Relaxed structures from a DFT study of In in place of Al at the 180° domain wall on (11-20) in wurtzite AlN

They can include metastable forms and reference structures, such as a clean host or a free molecule. Learned potentials proposed many of the starting structures, and made any amorphous part.

The defect with the wall at one place (Al119InN120), relaxed in r2SCAN+rVV10:
240
Lattice="9.9454 0 0 0 10.7515 0 -0.0003 2.6871 23.3518" pbc="T T T"
N 2.795 2.966 0.814
Al 4.71 2.978 0.82
N 7.768 2.967 0.814
Al 9.682 2.978 0.819
N 0.309 4.74 0.815
Al 2.224 4.729 0.82
N 5.281 4.74 0.815
Al 7.195 4.729 0.82
N 2.795 8.342 0.815
N 7.767 8.343 0.816
Al 4.71 8.353 0.821
Al 9.682 8.354 0.821
N 0.309 10.116 0.81
Al 2.224 10.105 0.817
N 5.281 10.116 0.814
Al 7.195 10.105 0.819
N 2.808 0.275 2.34
Al 4.697 0.272 2.338
N 7.779 0.275 2.342
Al 9.669 0.273 2.331
N 0.32 2.057 2.342
Al 2.211 2.059 2.338
N 5.293 2.057 2.344
Al 7.183 2.059 2.338
N 2.807 5.649 2.344
Al 4.697 5.648 2.34
Al 9.669 5.648 2.338
N 7.779 5.65 2.344
N 0.321 7.431 2.342
Al 2.211 7.434 2.339
N 5.293 7.432 2.345
Al 7.183 7.434 2.34
N 2.803 2.957 3.891
Al 4.7 2.958 3.894
N 7.776 2.958 3.89
Al 9.673 2.959 3.891
N 0.317 4.748 3.889
Al 2.214 4.748 3.893
N 5.289 4.749 3.893
Al 7.186 4.749 3.893
N 2.804 8.332 3.89
Al 4.701 8.333 3.895
N 7.776 8.333 3.892
Al 9.674 8.333 3.889
N 0.318 10.123 3.877
Al 2.216 10.124 3.888
N 5.29 10.124 3.89
Al 7.186 10.124 3.891
N 0.318 2.059 5.437
Al 2.217 2.06 5.441
N 5.29 2.062 5.443
Al 7.187 2.063 5.439
N 2.804 5.645 5.443
Al 4.702 5.645 5.444
N 7.776 5.646 5.442
Al 9.674 5.643 5.438
N 0.319 7.433 5.434
Al 2.216 7.436 5.44
N 5.292 7.436 5.444
Al 7.189 7.438 5.443
N 2.809 11.022 5.433
Al 4.704 11.021 5.441
N 7.776 11.023 5.438
Al 9.674 11.021 5.419
N 2.8 2.954 6.995
Al 4.697 2.958 6.991
N 7.778 2.957 6.988
Al 9.675 2.954 6.986
N 0.317 4.741 6.985
Al 2.214 4.745 6.991
N 5.289 4.749 6.996
Al 7.186 4.748 6.99
N 2.806 8.332 6.991
Al 4.703 8.335 6.993
N 7.782 8.335 6.993
Al 9.68 8.334 6.98
N 0.322 10.125 6.952
Al 2.219 10.125 6.98
N 5.296 10.125 6.992
Al 7.191 10.124 6.988
N 5.293 2.06 8.54
Al 7.178 2.061 8.537
N 2.809 5.641 8.54
Al 9.669 5.644 8.529
Al 4.696 5.651 8.547
N 7.778 5.653 8.538
N 0.326 7.41 8.515
Al 2.216 7.425 8.541
N 5.3 7.435 8.543
Al 7.187 7.438 8.544
N 2.826 11.029 8.522
Al 4.71 11.025 8.545
N 7.784 11.027 8.543
Al 9.675 11.019 8.495
N 0.317 2.061 8.553
Al 2.216 2.058 8.556
N 0.377 10.02 9.905
Al 9.688 8.307 10.043
Al 2.275 10.084 10.037
N 2.808 2.966 10.082
Al 4.727 2.987 10.069
N 7.731 2.981 10.056
Al 9.647 3.026 10.051
Al 2.224 4.73 10.073
Al 7.185 4.748 10.067
N 0.308 4.77 10.066
N 5.275 4.757 10.082
N 2.818 8.316 10.067
Al 4.725 8.346 10.077
N 7.773 8.338 10.08
N 5.296 10.118 10.081
Al 7.204 10.107 10.076
Al 2.937 2.045 11.716
N 4.854 2.073 11.713
Al 7.814 2.101 11.721
N 9.708 2.263 11.731
Al 0.407 5.668 11.721
N 2.322 5.65 11.715
Al 5.383 5.667 11.725
N 7.301 5.653 11.716
Al 2.898 7.415 11.715
N 4.813 7.431 11.72
Al 7.87 7.421 11.725
N 9.787 7.439 11.718
In 0.301 11.033 11.724
N 2.49 11.001 11.669
Al 5.377 11.04 11.722
N 7.331 11.036 11.727
N 2.318 2.955 13.245
Al 2.907 4.749 13.245
Al 2.938 10.112 13.245
Al 0.425 3.007 13.274
Al 5.389 2.972 13.261
N 7.269 2.981 13.276
N 4.794 4.755 13.254
Al 7.881 4.76 13.256
N 9.773 4.782 13.273
Al 0.42 8.293 13.285
N 2.314 8.331 13.251
Al 5.391 8.322 13.255
N 7.271 8.315 13.259
N 4.83 10.118 13.266
Al 7.829 10.105 13.298
N 9.694 10.016 13.443
Al 2.899 2.058 14.804
N 4.793 2.065 14.807
Al 7.874 2.066 14.811
N 9.777 2.061 14.806
Al 0.422 5.644 14.829
N 2.318 5.64 14.807
Al 5.387 5.646 14.811
N 7.282 5.645 14.813
Al 2.903 7.433 14.81
N 4.797 7.437 14.811
Al 7.876 7.432 14.817
N 9.772 7.415 14.837
N 2.316 11.014 14.796
Al 5.383 11.028 14.823
N 7.27 11.033 14.833
Al 0.417 11.014 14.862
Al 0.415 2.953 16.366
N 2.312 2.954 16.356
Al 5.389 2.957 16.359
N 7.287 2.958 16.363
Al 2.904 4.746 16.358
N 4.8 4.747 16.36
Al 7.874 4.748 16.361
N 9.772 4.74 16.369
Al 0.413 8.332 16.372
N 2.311 8.332 16.359
Al 5.388 8.334 16.36
N 7.286 8.336 16.361
Al 2.901 10.122 16.359
N 4.795 10.124 16.365
Al 7.875 10.128 16.373
N 9.772 10.123 16.403
Al 2.904 2.061 17.91
N 4.8 2.061 17.91
Al 7.874 2.061 17.914
Al 0.416 5.642 17.915
N 2.314 5.644 17.908
Al 5.389 5.645 17.91
N 7.287 5.646 17.911
Al 2.903 7.436 17.91
N 4.8 7.436 17.91
Al 7.875 7.437 17.913
N 9.773 7.432 17.919
Al 0.418 11.022 17.935
N 2.315 11.021 17.912
Al 5.387 11.021 17.915
N 7.283 11.023 17.921
N 9.772 12.811 17.916
Al 0.418 2.958 19.462
N 2.315 2.957 19.46
Al 5.391 2.958 19.459
N 7.287 2.958 19.463
Al 2.905 4.748 19.458
N 4.802 4.749 19.46
Al 7.877 4.748 19.46
N 9.774 4.748 19.464
Al 0.418 8.332 19.464
N 2.315 8.332 19.461
Al 5.39 8.333 19.459
N 7.287 8.333 19.463
Al 2.905 10.123 19.46
N 4.801 10.124 19.464
Al 7.876 10.124 19.465
N 9.774 10.123 19.476
Al 0.422 5.647 21.015
N 2.312 5.649 21.008
Al 5.394 5.647 21.013
N 7.284 5.649 21.009
Al 2.908 7.434 21.013
N 4.798 7.432 21.009
Al 7.881 7.434 21.015
N 9.771 7.431 21.012
Al 0.422 11.023 21.021
N 2.312 11.025 21.01
Al 5.394 11.023 21.015
N 7.284 11.026 21.013
Al 2.909 12.81 21.012
N 4.798 12.808 21.008
Al 7.881 12.81 21.015
N 9.771 12.808 21.01
Al 0.41 2.978 22.532
N 2.324 2.966 22.536
Al 5.382 2.977 22.532
N 7.296 2.966 22.538
Al 2.896 4.729 22.532
N 4.81 4.74 22.538
Al 7.868 4.729 22.533
N 9.782 4.74 22.538
N 2.324 8.341 22.538
N 7.296 8.341 22.539
Al 0.409 8.353 22.535
Al 5.381 8.352 22.533
Al 2.896 10.104 22.533
N 4.81 10.115 22.539
Al 7.868 10.104 22.535
N 9.782 10.114 22.542

The defect with the wall at one place (Al119InN120), relaxed in r2SCAN+rVV10:
240
Lattice="9.9454 0 0 0 10.7515 0 -0.0003 2.6871 23.3518" pbc="T T T"
N 2.804 2.967 0.816
Al 4.718 2.978 0.822
N 7.776 2.966 0.817
Al 9.691 2.978 0.821
N 0.318 4.74 0.817
Al 2.232 4.729 0.822
N 5.29 4.74 0.818
Al 7.204 4.729 0.823
N 2.804 8.342 0.817
N 7.776 8.342 0.819
Al 4.718 8.353 0.822
Al 9.69 8.354 0.823
N 0.317 10.116 0.812
Al 2.232 10.105 0.82
N 5.29 10.116 0.816
Al 7.204 10.105 0.821
N 2.816 0.275 2.342
Al 4.705 0.272 2.34
N 7.787 0.274 2.345
Al 9.677 0.273 2.333
N 0.329 2.057 2.344
Al 2.219 2.059 2.34
N 5.302 2.057 2.347
Al 7.191 2.059 2.342
Al 4.705 5.648 2.342
N 7.788 5.65 2.348
Al 9.678 5.648 2.34
N 2.816 5.65 2.346
N 0.329 7.432 2.344
Al 2.219 7.434 2.341
N 5.301 7.433 2.347
Al 7.191 7.434 2.343
N 2.812 2.959 3.892
Al 4.709 2.959 3.896
N 7.784 2.957 3.895
Al 9.682 2.959 3.892
N 0.326 4.749 3.891
Al 2.223 4.749 3.895
N 5.298 4.75 3.895
Al 7.195 4.749 3.897
N 2.812 8.334 3.893
Al 4.709 8.334 3.896
N 7.785 8.333 3.895
Al 9.682 8.333 3.892
N 0.326 10.123 3.879
Al 2.223 10.125 3.89
N 5.299 10.124 3.891
Al 7.195 10.124 3.894
N 0.327 2.06 5.438
Al 2.226 2.062 5.441
N 5.299 2.061 5.445
Al 7.196 2.061 5.445
N 2.813 5.647 5.444
Al 4.71 5.645 5.445
N 7.785 5.644 5.447
Al 9.683 5.643 5.44
N 0.327 7.433 5.436
Al 2.224 7.438 5.442
N 5.299 7.436 5.445
Al 7.197 7.436 5.446
N 2.816 11.023 5.435
Al 4.713 11.021 5.44
N 7.784 11.022 5.443
Al 9.681 11.022 5.42
N 2.813 2.958 6.992
Al 4.711 2.957 6.996
N 7.788 2.954 6.998
Al 9.685 2.954 6.989
N 0.327 4.741 6.987
Al 2.226 4.749 6.994
N 5.299 4.748 6.996
Al 7.196 4.746 6.997
N 2.813 8.337 6.994
Al 4.712 8.334 6.995
N 7.788 8.332 6.997
Al 9.687 8.333 6.983
N 0.328 10.124 6.953
Al 2.225 10.129 6.982
N 5.304 10.124 6.99
Al 7.199 10.123 6.996
N 0.323 2.061 8.548
Al 2.226 2.066 8.544
N 5.307 2.066 8.548
N 2.817 5.646 8.543
Al 4.713 5.647 8.544
N 7.782 5.64 8.549
Al 9.678 5.644 8.526
N 0.327 7.415 8.519
Al 2.223 7.432 8.539
N 5.303 7.437 8.544
Al 7.197 7.434 8.546
N 2.83 11.033 8.522
Al 4.716 11.028 8.533
Al 9.683 11.014 8.494
Al 7.201 2.059 8.55
N 7.783 11.014 8.559
N 0.406 10.017 9.913
N 2.831 2.982 10.079
Al 4.711 2.972 10.094
N 7.781 2.955 10.11
Al 9.675 3.007 10.081
Al 7.193 4.75 10.11
N 0.327 4.782 10.082
Al 2.218 4.76 10.099
N 5.305 4.755 10.101
N 2.829 8.316 10.096
Al 4.709 8.323 10.101
N 7.786 8.331 10.105
Al 9.68 8.294 10.071
Al 2.271 10.105 10.058
N 5.271 10.118 10.088
Al 7.162 10.112 10.11
Al 7.164 2.044 11.639
Al 2.285 2.101 11.634
N 5.247 2.074 11.642
N 0.392 2.263 11.623
N 2.799 5.653 11.639
Al 4.718 5.668 11.63
N 7.778 5.65 11.64
Al 9.693 5.668 11.634
N 0.313 7.439 11.637
Al 2.231 7.421 11.63
N 5.287 7.431 11.634
Al 7.202 7.415 11.64
N 2.771 11.037 11.627
Al 4.725 11.04 11.634
In 9.797 11.034 11.632
N 7.609 11.001 11.687
Al 0.453 3.026 13.305
N 2.369 2.981 13.299
Al 5.373 2.987 13.286
N 7.292 2.966 13.273
Al 2.915 4.748 13.288
Al 7.876 4.73 13.281
N 4.825 4.757 13.273
N 9.792 4.769 13.289
Al 0.412 8.307 13.312
N 2.328 8.338 13.275
Al 5.375 8.345 13.278
N 7.282 8.315 13.288
Al 2.896 10.107 13.279
N 4.805 10.117 13.274
Al 7.825 10.083 13.318
N 9.723 10.019 13.45
Al 2.922 2.06 14.818
N 4.807 2.06 14.814
Al 7.884 2.058 14.799
N 9.783 2.06 14.802
Al 0.431 5.644 14.825
N 7.291 5.641 14.814
N 2.322 5.653 14.817
Al 5.404 5.651 14.807
Al 2.913 7.438 14.811
N 4.801 7.434 14.812
Al 7.885 7.425 14.814
N 9.774 7.41 14.839
N 2.316 11.026 14.812
Al 5.39 11.025 14.81
N 7.273 11.028 14.833
Al 0.425 11.019 14.86
Al 0.424 2.953 16.368
N 2.322 2.956 16.366
Al 5.403 2.957 16.363
N 7.3 2.954 16.359
Al 2.914 4.747 16.365
N 4.811 4.748 16.359
Al 7.886 4.745 16.364
N 9.783 4.741 16.369
Al 0.42 8.333 16.375
N 2.318 8.334 16.362
Al 5.397 8.334 16.362
N 7.295 8.332 16.364
Al 2.909 10.124 16.367
N 4.804 10.124 16.363
Al 7.881 10.125 16.375
N 9.778 10.125 16.403
Al 2.913 2.062 17.916
N 4.81 2.061 17.912
Al 0.425 5.642 17.917
N 2.323 5.645 17.913
Al 5.398 5.644 17.911
N 7.296 5.644 17.912
Al 2.91 7.437 17.912
N 4.808 7.436 17.911
Al 7.883 7.435 17.915
N 9.781 7.432 17.921
Al 0.426 11.021 17.935
N 2.324 11.022 17.917
Al 5.396 11.02 17.914
N 7.291 11.021 17.921
Al 7.883 12.811 17.913
N 9.781 12.81 17.917
Al 0.427 2.958 19.463
N 2.324 2.957 19.464
Al 5.4 2.958 19.461
N 7.297 2.957 19.463
Al 2.913 4.748 19.461
N 4.811 4.749 19.462
Al 7.886 4.747 19.461
N 9.783 4.748 19.466
Al 0.426 8.332 19.466
N 2.323 8.332 19.464
Al 5.399 8.333 19.461
N 7.296 8.332 19.465
Al 2.914 10.123 19.464
N 4.81 10.124 19.465
Al 7.884 10.123 19.466
N 9.782 10.122 19.477
Al 0.43 5.647 21.017
N 2.321 5.649 21.01
Al 5.403 5.647 21.015
N 7.293 5.649 21.011
Al 2.917 7.434 21.015
N 4.807 7.432 21.011
Al 7.889 7.433 21.017
N 9.779 7.431 21.014
Al 0.431 11.023 21.023
N 2.321 11.025 21.013
Al 5.403 11.023 21.016
N 7.292 11.025 21.014
Al 2.917 12.81 21.015
N 4.807 12.808 21.01
Al 7.889 12.809 21.016
N 9.779 12.807 21.011
Al 0.418 2.978 22.533
N 2.333 2.966 22.539
Al 5.39 2.977 22.534
N 7.305 2.966 22.54
Al 2.905 4.729 22.534
N 4.819 4.74 22.54
Al 7.876 4.728 22.535
N 9.791 4.74 22.54
N 2.332 8.341 22.54
N 7.305 8.341 22.541
Al 0.418 8.353 22.536
Al 5.39 8.352 22.535
Al 2.905 10.104 22.536
N 4.819 10.115 22.541
Al 7.876 10.104 22.537
N 9.791 10.114 22.544

The defect with the wall at one place (Al119InN120), relaxed in r2SCAN+rVV10:
240
Lattice="9.9454 0 0 0 10.7515 0 -0.0003 2.6871 23.3518" pbc="T T T"
N 2.804 2.967 0.817
Al 4.719 2.978 0.823
N 7.776 2.966 0.817
Al 9.691 2.979 0.822
N 0.318 4.74 0.817
Al 2.232 4.729 0.823
N 5.29 4.741 0.818
Al 7.205 4.729 0.823
N 2.804 8.342 0.819
N 7.776 8.342 0.818
Al 4.719 8.354 0.824
Al 9.691 8.354 0.823
N 0.318 10.116 0.813
Al 2.232 10.105 0.821
N 5.29 10.117 0.816
Al 7.204 10.105 0.821
N 2.815 0.275 2.344
Al 4.705 0.273 2.341
N 7.787 0.274 2.345
Al 9.677 0.273 2.335
N 0.328 2.057 2.345
Al 2.219 2.059 2.341
N 5.301 2.057 2.348
Al 7.191 2.059 2.342
N 2.815 5.65 2.348
Al 4.705 5.648 2.343
N 7.787 5.649 2.348
Al 9.677 5.648 2.341
N 0.329 7.432 2.345
Al 2.218 7.434 2.342
N 5.301 7.433 2.348
Al 7.191 7.434 2.342
N 2.81 2.958 3.894
Al 4.707 2.958 3.897
N 7.783 2.957 3.896
Al 9.68 2.959 3.894
N 0.324 4.748 3.892
Al 2.221 4.749 3.897
N 5.296 4.749 3.896
Al 7.193 4.748 3.897
N 2.81 8.333 3.895
Al 4.707 8.333 3.897
N 7.783 8.333 3.895
Al 9.68 8.333 3.892
N 0.324 10.124 3.881
Al 2.221 10.124 3.892
N 5.296 10.124 3.892
Al 7.193 10.124 3.894
N 0.324 2.06 5.441
Al 2.222 2.061 5.443
N 5.296 2.061 5.447
Al 7.193 2.062 5.446
N 2.81 5.646 5.446
Al 4.707 5.645 5.446
N 7.783 5.644 5.447
Al 9.681 5.643 5.441
N 0.324 7.433 5.438
Al 2.221 7.437 5.444
N 5.296 7.436 5.447
Al 7.194 7.436 5.445
N 2.812 11.022 5.439
Al 4.708 11.021 5.442
N 7.781 11.022 5.442
Al 9.678 11.022 5.424
N 2.809 2.956 6.995
Al 4.707 2.956 6.997
N 7.783 2.954 6.999
Al 9.68 2.953 6.992
N 0.324 4.741 6.989
Al 2.222 4.747 6.995
N 5.296 4.747 6.997
Al 7.192 4.746 6.996
N 2.809 8.335 6.996
Al 4.707 8.334 6.997
N 7.783 8.333 6.995
Al 9.682 8.332 6.985
N 0.323 10.124 6.958
Al 2.219 10.127 6.987
N 5.298 10.124 6.992
Al 7.194 10.124 6.991
Al 2.219 2.064 8.549
N 2.813 5.644 8.544
Al 4.708 5.645 8.547
N 7.779 5.642 8.547
Al 9.677 5.643 8.531
N 0.323 7.417 8.522
Al 2.219 7.432 8.544
N 5.298 7.435 8.546
Al 7.193 7.434 8.545
N 2.817 11.03 8.531
Al 4.703 11.026 8.537
Al 9.68 11.012 8.503
N 0.317 2.061 8.553
N 5.3 2.063 8.55
Al 7.196 2.061 8.553
N 7.777 11.016 8.552
N 0.388 10.033 9.94
N 2.817 2.969 10.088
Al 4.702 2.969 10.092
N 7.777 2.956 10.111
Al 9.679 3.001 10.088
N 0.322 4.783 10.088
Al 2.219 4.757 10.097
N 5.297 4.757 10.104
Al 7.192 4.754 10.102
N 2.816 8.31 10.102
Al 4.702 8.317 10.099
N 7.777 8.332 10.101
Al 9.679 8.299 10.069
Al 2.257 10.108 10.074
N 5.25 10.118 10.092
Al 7.138 10.111 10.082
Al 2.255 2.098 11.665
N 5.254 2.078 11.659
Al 7.136 2.082 11.665
N 0.392 2.253 11.659
N 2.809 5.646 11.657
Al 4.702 5.648 11.661
N 7.787 5.648 11.657
Al 9.678 5.654 11.659
N 0.32 7.442 11.654
Al 2.214 7.434 11.662
N 5.304 7.433 11.656
Al 7.193 7.434 11.662
N 2.783 11.025 11.66
Al 4.694 11.024 11.664
N 7.572 11.018 11.659
In 9.679 11.025 11.665
N 2.812 2.984 13.212
Al 4.714 2.994 13.198
N 7.771 2.964 13.192
Al 9.689 3.025 13.209
Al 2.227 4.742 13.195
Al 7.205 4.735 13.189
N 0.31 4.781 13.21
N 5.292 4.753 13.192
N 2.813 8.316 13.193
Al 4.713 8.334 13.19
N 7.767 8.336 13.199
Al 9.689 8.311 13.218
Al 2.272 10.089 13.227
N 5.231 10.113 13.216
Al 7.137 10.082 13.207
N 0.384 10.013 13.353
Al 7.874 2.03 14.827
N 9.795 2.049 14.824
Al 2.917 2.057 14.843
N 4.83 2.065 14.83
N 7.303 5.646 14.831
N 2.336 5.654 14.838
Al 5.391 5.663 14.836
Al 2.91 7.414 14.839
N 4.826 7.427 14.835
Al 7.866 7.411 14.843
Al 5.368 11.045 14.847
N 7.289 11.02 14.828
Al 0.421 5.668 14.853
N 9.774 7.412 14.855
Al 0.453 11.04 14.886
N 2.369 11.045 14.853
Al 0.432 2.957 16.36
N 2.323 2.965 16.368
Al 5.412 2.961 16.36
N 7.302 2.955 16.359
Al 2.921 4.748 16.362
N 4.811 4.744 16.364
Al 7.893 4.742 16.357
N 9.782 4.739 16.369
Al 0.429 8.338 16.362
N 2.322 8.34 16.361
Al 5.406 8.335 16.362
N 7.295 8.337 16.366
Al 2.927 10.124 16.375
N 4.812 10.119 16.376
Al 7.89 10.123 16.358
N 9.781 10.124 16.391
Al 2.917 2.062 17.917
N 4.815 2.062 17.911
N 9.788 2.061 17.914
Al 0.43 5.644 17.917
N 2.327 5.646 17.913
Al 5.403 5.646 17.914
N 7.301 5.644 17.91
Al 2.914 7.438 17.915
N 4.812 7.436 17.913
Al 7.89 7.436 17.915
N 9.787 7.436 17.916
Al 0.43 11.021 17.933
N 2.328 11.023 17.922
Al 5.406 11.022 17.921
N 7.301 11.021 17.914
Al 7.891 12.811 17.914
Al 0.431 2.959 19.462
N 2.328 2.958 19.465
Al 5.403 2.958 19.46
N 7.301 2.957 19.462
Al 2.917 4.75 19.461
N 4.814 4.749 19.463
Al 7.889 4.748 19.46
N 9.786 4.749 19.465
Al 0.43 8.333 19.464
N 2.328 8.334 19.464
Al 5.402 8.333 19.462
N 7.3 8.332 19.463
Al 2.918 10.124 19.467
N 4.815 10.124 19.467
Al 7.889 10.123 19.463
N 9.786 10.123 19.474
Al 0.433 5.648 21.017
N 2.323 5.65 21.011
Al 5.406 5.648 21.016
N 7.296 5.649 21.01
Al 2.92 7.434 21.016
N 4.809 7.432 21.011
Al 7.892 7.434 21.016
N 9.782 7.432 21.013
Al 0.433 11.024 21.022
N 2.324 11.026 21.015
Al 5.406 11.024 21.019
N 7.296 11.025 21.012
Al 2.92 12.81 21.016
N 4.81 12.809 21.01
Al 7.892 12.81 21.015
N 9.782 12.808 21.01
Al 0.42 2.978 22.533
N 2.334 2.967 22.54
Al 5.392 2.978 22.535
N 7.306 2.966 22.54
Al 2.906 4.729 22.535
N 4.821 4.741 22.541
Al 7.878 4.728 22.535
N 9.793 4.74 22.54
N 2.334 8.341 22.541
N 7.307 8.341 22.541
Al 0.419 8.353 22.536
Al 5.392 8.353 22.536
Al 2.906 10.104 22.538
N 4.821 10.116 22.543
Al 7.878 10.104 22.536
N 9.793 10.115 22.543

The defect with the wall at one place (Al119InN120), relaxed in r2SCAN+rVV10:
240
Lattice="9.9454 0 0 0 10.7515 0 -0.0003 2.6871 23.3518" pbc="T T T"
N 2.803 2.966 0.816
Al 4.718 2.978 0.822
N 7.776 2.966 0.817
Al 9.691 2.979 0.821
N 0.317 4.74 0.817
Al 2.232 4.729 0.823
N 5.289 4.741 0.818
Al 7.204 4.729 0.823
N 2.804 8.342 0.818
N 7.775 8.342 0.819
Al 4.718 8.354 0.823
Al 9.69 8.354 0.823
N 0.317 10.116 0.813
Al 2.232 10.105 0.82
N 5.289 10.117 0.816
Al 7.204 10.105 0.821
N 2.815 0.275 2.344
Al 4.704 0.273 2.34
N 7.786 0.274 2.345
Al 9.677 0.273 2.335
N 0.328 2.057 2.345
Al 2.218 2.059 2.341
N 5.301 2.058 2.348
Al 7.191 2.059 2.342
N 2.814 5.65 2.347
Al 4.704 5.648 2.343
N 7.787 5.65 2.348
Al 9.677 5.648 2.341
N 0.328 7.432 2.345
Al 2.218 7.434 2.342
N 5.301 7.433 2.348
Al 7.19 7.434 2.343
N 2.81 2.958 3.894
Al 4.707 2.958 3.897
N 7.783 2.958 3.896
Al 9.68 2.959 3.894
N 0.324 4.749 3.892
Al 2.222 4.749 3.897
N 5.297 4.75 3.896
Al 7.194 4.749 3.897
N 2.811 8.333 3.895
Al 4.708 8.334 3.897
N 7.783 8.333 3.895
Al 9.681 8.333 3.893
N 0.324 10.124 3.882
Al 2.222 10.124 3.892
N 5.297 10.125 3.892
Al 7.193 10.124 3.894
N 0.324 2.06 5.441
Al 2.223 2.061 5.443
N 5.297 2.061 5.447
Al 7.194 2.062 5.446
N 2.811 5.646 5.446
Al 4.708 5.645 5.447
N 7.783 5.645 5.447
Al 9.681 5.643 5.442
N 0.325 7.433 5.439
Al 2.222 7.437 5.445
N 5.297 7.436 5.447
Al 7.195 7.437 5.446
N 2.813 11.022 5.439
Al 4.709 11.021 5.442
N 7.782 11.023 5.442
Al 9.679 11.022 5.424
N 2.81 2.957 6.995
Al 4.708 2.957 6.998
N 7.784 2.955 6.999
Al 9.681 2.954 6.992
N 0.325 4.742 6.99
Al 2.223 4.748 6.996
N 5.297 4.747 6.997
Al 7.193 4.747 6.997
N 2.81 8.335 6.997
Al 4.708 8.334 6.998
N 7.785 8.334 6.996
Al 9.683 8.333 6.986
N 0.324 10.124 6.959
Al 2.22 10.127 6.987
N 5.299 10.125 6.992
Al 7.195 10.124 6.992
Al 2.22 2.064 8.548
N 2.815 5.644 8.545
Al 4.71 5.645 8.548
N 7.781 5.644 8.548
Al 9.678 5.644 8.532
N 0.324 7.418 8.524
Al 2.221 7.432 8.544
N 5.3 7.436 8.547
Al 7.194 7.436 8.546
N 2.819 11.03 8.531
Al 4.705 11.027 8.536
Al 9.681 11.014 8.503
N 0.318 2.062 8.553
N 5.302 2.064 8.55
Al 7.197 2.062 8.553
N 7.779 11.017 8.553
N 0.391 10.032 9.939
N 2.819 2.97 10.087
Al 4.705 2.969 10.094
N 7.779 2.959 10.11
Al 9.681 3.002 10.09
N 0.324 4.784 10.09
Al 2.221 4.759 10.099
N 5.3 4.757 10.104
Al 7.195 4.757 10.106
N 2.819 8.31 10.103
Al 4.705 8.316 10.103
N 7.779 8.335 10.102
Al 9.682 8.298 10.074
Al 2.26 10.108 10.075
N 5.252 10.117 10.09
Al 7.141 10.114 10.086
Al 2.26 2.099 11.659
N 5.252 2.082 11.661
Al 7.14 2.086 11.659
N 0.39 2.256 11.661
N 2.807 5.642 11.661
Al 4.707 5.646 11.659
N 7.786 5.647 11.662
Al 9.684 5.653 11.659
Al 2.22 7.436 11.66
N 5.301 7.437 11.661
Al 7.198 7.44 11.66
N 0.318 7.45 11.662
N 2.783 11.02 11.661
Al 4.703 11.021 11.659
N 7.572 11.019 11.663
In 9.686 11.02 11.663
N 2.823 2.975 13.232
Al 4.702 2.971 13.23
N 7.784 2.962 13.209
Al 9.678 3.004 13.234
N 0.328 4.779 13.229
Al 2.218 4.756 13.224
N 5.303 4.753 13.213
Al 7.192 4.753 13.219
N 2.822 8.314 13.217
Al 4.701 8.319 13.222
N 7.783 8.338 13.219
N 5.257 10.113 13.229
Al 7.139 10.11 13.243
Al 9.678 8.301 13.254
Al 2.258 10.106 13.252
N 0.397 10.028 13.388
Al 2.23 2.047 14.745
Al 7.211 2.039 14.741
N 0.31 2.055 14.747
N 5.299 2.055 14.746
Al 4.721 5.664 14.746
Al 7.203 7.413 14.749
N 7.772 5.648 14.753
N 2.809 5.653 14.753
Al 9.686 5.662 14.762
N 0.315 7.408 14.777
Al 2.228 7.412 14.751
N 5.292 7.426 14.752
N 2.817 11.043 14.767
Al 4.717 11.048 14.758
N 7.774 11.022 14.751
Al 9.694 11.035 14.794
Al 0.417 2.975 16.391
N 2.33 2.966 16.383
Al 5.395 2.975 16.385
N 7.309 2.96 16.38
Al 2.907 4.727 16.386
N 4.823 4.737 16.38
Al 7.872 4.725 16.39
N 9.786 4.734 16.39
N 2.333 8.347 16.382
N 7.305 8.337 16.383
Al 0.417 8.356 16.396
Al 5.39 8.351 16.388
Al 2.909 10.108 16.394
N 4.825 10.116 16.388
Al 7.868 10.101 16.397
N 9.778 10.115 16.419
Al 2.917 2.06 17.908
Al 0.431 5.646 17.91
N 2.322 5.649 17.911
Al 5.403 5.646 17.908
N 7.293 5.648 17.914
Al 2.917 7.436 17.908
N 4.807 7.431 17.913
Al 7.891 7.432 17.91
N 9.781 7.43 17.919
Al 0.431 11.023 17.927
N 2.322 11.026 17.919
Al 5.403 11.023 17.914
N 7.291 11.025 17.92
N 4.808 12.809 17.911
Al 7.891 12.808 17.91
N 9.781 12.807 17.917
Al 0.429 2.959 19.463
N 2.326 2.957 19.462
Al 5.401 2.958 19.461
N 7.299 2.956 19.462
Al 2.915 4.748 19.461
N 4.812 4.749 19.461
Al 7.888 4.747 19.462
N 9.785 4.749 19.463
Al 0.428 8.333 19.466
N 2.326 8.332 19.462
Al 5.401 8.333 19.462
N 7.299 8.331 19.462
Al 2.915 10.123 19.466
N 4.812 10.124 19.465
Al 7.888 10.123 19.466
N 9.784 10.124 19.474
Al 0.431 5.647 21.015
N 2.322 5.649 21.009
Al 5.404 5.647 21.014
N 7.294 5.649 21.01
Al 2.918 7.434 21.015
N 4.808 7.432 21.01
Al 7.89 7.434 21.015
N 9.78 7.431 21.013
Al 0.432 11.023 21.021
N 2.322 11.025 21.013
Al 5.404 11.023 21.017
N 7.294 11.025 21.013
Al 2.918 12.81 21.014
N 4.808 12.808 21.009
Al 7.89 12.81 21.015
N 9.781 12.808 21.011
Al 0.419 2.978 22.533
N 2.333 2.966 22.539
Al 5.391 2.977 22.534
N 7.305 2.966 22.54
Al 2.905 4.729 22.534
N 4.82 4.74 22.54
Al 7.877 4.728 22.535
N 9.792 4.74 22.54
N 2.333 8.341 22.54
N 7.305 8.341 22.541
Al 0.418 8.353 22.536
Al 5.391 8.352 22.535
Al 2.905 10.104 22.537
N 4.819 10.115 22.541
Al 7.877 10.104 22.537
N 9.791 10.115 22.543
